Relaxed crystal structures

CeSm2Ru2 (C2/c), relaxed in r2SCAN:
{"group": "C2/c", "cell": {"a": 10.123, "b": 5.976, "c": 7.854, "beta": 99.99}, "sites": [["Ce", "4e", 0, 0.1268, 0.25], ["Sm", "8f", 0.1531, 0.3747, 0.6524], ["Ru", "8f", 0.1307, 0.1338, 0.018]]}

SmRu2B2 (Fddd), relaxed in r2SCAN:
{"group": "Fddd", "origin": 2, "cell": {"a": 6.549, "b": 9.025, "c": 9.856}, "sites": [["Sm", "8a", 0.125, 0.125, 0.125], ["Ru", "16g", 0.125, 0.125, 0.4876], ["B", "16f", 0.125, 0.4399, 0.125]]}

SmTc3B2 (P6/mmm), relaxed in r2SCAN:
{"group": "P6/mmm", "cell": {"a": 5.564, "c": 3.126}, "sites": [["Sm", "1a", 0, 0, 0], ["Tc", "3g", 0.5, 0, 0.5], ["B", "2c", "1/3", "2/3", 0]]}

SmCo2Be2 (I4/mmm), relaxed in r2SCAN:
{"group": "I4/mmm", "cell": {"a": 3.91, "c": 8.923}, "sites": [["Sm", "2a", 0, 0, 0], ["Be", "4d", 0, 0.5, 0.25], ["Co", "4e", 0, 0, 0.367]]}

SmTc2Si2 (I4/mmm), relaxed in r2SCAN:
{"group": "I4/mmm", "cell": {"a": 4.134, "c": 10.223}, "sites": [["Sm", "2a", 0, 0, 0], ["Tc", "4d", 0, 0.5, 0.25], ["Si", "4e", 0, 0, 0.3746]]}

SmTc2Si2 (I4/mmm), no spin, relaxed in r2SCAN:
{"group": "I4/mmm", "cell": {"a": 4.126, "c": 10.244}, "sites": [["Sm", "2a", 0, 0, 0], ["Tc", "4d", 0, 0.5, 0.25], ["Si", "4e", 0, 0, 0.3748]]}

SmRu2Si2 (I4/mmm), no spin, relaxed in r2SCAN:
{"group": "I4/mmm", "cell": {"a": 4.184, "c": 9.678}, "sites": [["Sm", "2a", 0, 0, 0], ["Ru", "4d", 0, 0.5, 0.25], ["Si", "4e", 0, 0, 0.3649]]}

SmScRu2Si2 (Pmn21), relaxed in r2SCAN:
{"group": "Pmn2_1", "cell": {"a": 4.302, "b": 6.959, "c": 6.936}, "sites": [["Sm", "2a", 0, 0.732, 0.685], ["Sc", "2a", 0, 0.2286, 0.8109], ["Ru", "2a", 0, 0.9047, 0.0787], ["Ru", "2a", 0, 0.3967, 0.4467], ["Si", "2a", 0, 0.5615, 0.1228], ["Si", "2a", 0, 0.052, 0.4011]]}

SmScFe2Si2 (P4/nmm), relaxed in r2SCAN:
{"group": "P4/nmm", "origin": 2, "cell": {"a": 3.824, "c": 14.347}, "sites": [["Sm", "2c", 0.25, 0.25, 0.0839], ["Sc", "2c", 0.25, 0.25, 0.5769], ["Fe", "4f", 0.75, 0.25, 0.2671], ["Si", "2c", 0.25, 0.25, 0.8359], ["Si", "2c", 0.25, 0.25, 0.3759]]}

SmScFe2Si2 (P4/nmm), no spin, relaxed in r2SCAN:
{"group": "P4/nmm", "origin": 2, "cell": {"a": 3.988, "c": 12.823}, "sites": [["Sm", "2c", 0.25, 0.25, 0.1038], ["Sc", "2c", 0.25, 0.25, 0.5885], ["Fe", "4f", 0.75, 0.25, 0.2714], ["Si", "2c", 0.25, 0.25, 0.8185], ["Si", "2c", 0.25, 0.25, 0.3593]]}

Sm2ZrCo2Si3 (Cmcm), relaxed in PBEsol:
{"group": "Cmcm", "cell": {"a": 4.013, "b": 10.627, "c": 13.1}, "sites": [["Sm", "8f", 0, 0.4278, 0.116], ["Zr", "4c", 0, 0.1478, 0.25], ["Co", "8f", 0, 0.7196, 0.0805], ["Si", "8f", 0, 0.1277, 0.0456], ["Si", "4c", 0, 0.8149, 0.25]]}

Sm2Co2Si2B (C2/m), relaxed in r2SCAN:
{"group": "C2/m", "cell": {"a": 10.706, "b": 4.005, "c": 6.976, "beta": 130.42}, "sites": [["Sm", "4i", 0.5635, 0, 0.3065], ["Co", "4i", 0.204, 0, 0.0866], ["Si", "4i", 0.17, 0, 0.7276], ["B", "2a", 0, 0, 0]]}

SmMoRuSi2 (I-4m2), relaxed in PBEsol:
{"group": "I-4m2", "cell": {"a": 4.08, "c": 10.35}, "sites": [["Sm", "2a", 0, 0, 0], ["Mo", "2c", 0, 0.5, 0.25], ["Ru", "2d", 0, 0.5, 0.75], ["Si", "4e", 0, 0, 0.3802]]}

CaSmCoRuSi2 (P4/nmm), relaxed in r2SCAN:
{"group": "P4/nmm", "origin": 2, "cell": {"a": 4.179, "c": 13.149}, "sites": [["Sm", "2c", 0.25, 0.25, 0.8347], ["Ca", "2c", 0.25, 0.25, 0.3429], ["Ru", "2a", 0.75, 0.25, 0], ["Co", "2b", 0.75, 0.25, 0.5], ["Si", "2c", 0.25, 0.25, 0.0913], ["Si", "2c", 0.25, 0.25, 0.5796]]}

SmScRu2Si2 (P4/nmm), relaxed in r2SCAN:
{"group": "P4/nmm", "origin": 2, "cell": {"a": 4.168, "c": 12.961}, "sites": [["Sm", "2c", 0.25, 0.25, 0.832], ["Sc", "2c", 0.25, 0.25, 0.3558], ["Ru", "2a", 0.75, 0.25, 0], ["Ru", "2b", 0.75, 0.25, 0.5], ["Si", "2c", 0.25, 0.25, 0.0935], ["Si", "2c", 0.25, 0.25, 0.5957]]}

Sm2ScCoNiSi3 (Cmc21), relaxed in r2SCAN:
{"group": "Cmc2_1", "cell": {"a": 4.026, "b": 10.706, "c": 13.579}, "sites": [["Sm", "4a", 0, 0.4328, 0.115], ["Sm", "4a", 0, 0.4347, 0.3955], ["Sc", "4a", 0, 0.1615, 0.2538], ["Co", "4a", 0, 0.7136, 0.1116], ["Ni", "4a", 0, 0.7184, 0.4005], ["Si", "4a", 0, 0.1588, 0.0481], ["Si", "4a", 0, 0.1598, 0.465], ["Si", "4a", 0, 0.8351, 0.2547]]}

SmCoSi2 (Cmcm), relaxed in r2SCAN:
{"group": "Cmcm", "cell": {"a": 4.096, "b": 16.217, "c": 4.013}, "sites": [["Sm", "4c", 0, 0.1077, 0.25], ["Co", "4c", 0, 0.319, 0.25], ["Si", "4c", 0, 0.4565, 0.25], ["Si", "4c", 0, 0.75, 0.25]]}
